Relaxed point defects in In3AlN4 (Cm)

Each is one defect in a periodic cell, named by the atoms that it adds and removes. Nearby atoms may have rearranged, and its site needn't be the most stable one. Unless it was free, the lattice is the bulk crystal's, which may come from another functional.

One interstitial Li atom (Al8In24LiN32), relaxed in r2SCAN with the lattice free:
65
Lattice="12.6563 0 0.0081 -9.8609 -6.8509 -5.2803 -9.8609 6.8509 -5.2803" pbc="T T T"
N -14.501 -0.002 -10.089
N -5.206 -0.002 -9.362
Al -5.171 -1.779 -8.42
Al -11.438 -0.002 -8.369
Al -5.171 1.776 -8.42
In -8.593 -1.715 -7.986
In -14.806 -0.002 -8.024
In -8.593 1.712 -7.986
N -9.778 -3.417 -7.451
N -9.778 3.414 -7.451
N -3.489 -1.649 -7.43
N -9.763 -0.002 -7.447
N -3.489 1.646 -7.43
N -12.932 -3.417 -7.111
N -6.577 -1.69 -7.102
N -12.875 -0.002 -7.091
N -6.577 1.687 -7.102
N -12.932 3.414 -7.111
Li -4.449 -0.002 -6.878
In -0.199 -5.142 -5.79
In -6.52 -3.414 -5.787
In -0.197 -1.722 -5.765
In -0.197 1.719 -5.765
In -6.52 3.411 -5.787
In -0.199 5.139 -5.79
In -6.679 -0.002 -5.718
In -3.505 -5.148 -5.314
In -9.874 -3.419 -5.3
In 2.749 -0.002 -5.281
In -9.874 3.416 -5.3
In -3.505 5.144 -5.314
In -3.503 -1.779 -5.208
In -3.503 1.776 -5.208
N -4.671 -0.002 -4.877
N 1.67 -5.139 -4.775
N -4.666 -3.466 -4.757
N 1.66 -1.721 -4.753
N 1.66 1.718 -4.753
N -4.666 3.463 -4.757
N 1.67 5.135 -4.775
N -1.662 -5.145 -4.111
N 4.647 -3.402 -4.117
N -1.655 -1.721 -4.083
N 4.597 -0.002 -4.062
N -1.655 1.718 -4.083
N 4.647 3.399 -4.117
N -1.662 5.141 -4.111
Al -1.599 -3.446 -3.074
Al 4.705 -1.715 -3.064
Al -1.593 -0.002 -3.069
Al 4.705 1.712 -3.064
Al -1.599 3.442 -3.074
In -5.061 -0.002 -2.756
In 7.574 -3.466 -2.678
In 1.26 -1.718 -2.683
In 1.26 1.715 -2.683
In 7.574 3.462 -2.678
N 6.415 -1.72 -2.201
N 0.084 -0.002 -2.164
N 6.415 1.717 -2.201
N -3.074 -0.002 -1.851
N 3.261 -1.72 -1.807
N 3.261 1.717 -1.807
In 3.331 -0.002 -0.491
In -0.001 -0.002 -0.006
